Relaxed crystal structures

Y3AuO6 (P-1), relaxed in r2SCAN:
{"group": "P-1", "cell": {"a": 3.58, "b": 5.53, "c": 7.016, "alpha": 90.01, "beta": 102.73, "gamma": 91.22}, "sites": [["Y", "1a", 0, 0, 0], ["Y", "2i", 0.6112, 0.5306, 0.2643], ["Au", "1b", 0, 0, 0.5], ["O", "2i", 0.1642, 0.3134, 0.393], ["O", "2i", 0.1273, 0.7985, 0.2879], ["O", "2i", 0.522, 0.2561, 0.0283]]}

La3AsO6 (P1), relaxed in r2SCAN:
{"group": "P1", "cell": {"a": 3.943, "b": 5.975, "c": 7.191, "alpha": 101.85, "beta": 103.1, "gamma": 88.19}, "sites": [["La", "1a", 0, 0, 0], ["La", "1a", 0.5871, 0.5249, 0.2106], ["La", "1a", 0.3962, 0.4132, 0.6695], ["As", "1a", 0.1171, 0.8984, 0.5449], ["O", "1a", 0.4876, 0.2247, -0.0636], ["O", "1a", 0.4741, 0.7166, 0.9432], ["O", "1a", 0.1322, 0.3223, 0.2669], ["O", "1a", 0.0541, 0.8275, 0.2881], ["O", "1a", 0.8653, 0.1465, 0.5975], ["O", "1a", 0.8561, 0.6697, 0.5811]]}

TaAsO4 (Cc), relaxed in r2SCAN:
{"group": "Cc", "cell": {"a": 12.174, "b": 4.932, "c": 5.49, "beta": 103.17}, "sites": [["Ta", "4a", 0.25, 0.237, 0], ["As", "4a", 0.0028, 0.3393, 0.1935], ["O", "4a", 0.1863, -0.0028, 0.7277], ["O", "4a", 0.7857, 0.9912, 0.2862], ["O", "4a", 0.0814, 0.4275, 0.9499], ["O", "4a", 0.8999, 0.5832, 0.0689]]}

LaAsO3 (P21/m), relaxed in r2SCAN:
{"group": "P2_1/m", "cell": {"a": 4.444, "b": 5.321, "c": 6.609, "beta": 114.77}, "sites": [["La", "2e", 0.3663, 0.25, 0.7035], ["As", "2e", 0.0691, 0.25, 0.1467], ["O", "2e", 0.4474, 0.25, 0.1202], ["O", "4f", 0.149, 0.0031, 0.3419]]}

TaO(AsO4) (C2), relaxed in r2SCAN:
{"group": "I2", "cell": {"a": 6.619, "b": 3.93, "c": 6.68, "beta": 89.89}, "sites": [["Ta", "2a", 0, 0.05, 0], ["As", "2b", 0, 0.267, 0.5], ["O", "2a", 0, 0.5215, 0], ["O", "4c", 0.042, 0.0287, 0.2959], ["O", "4c", 0.2957, 0.0095, 0.9583]]}
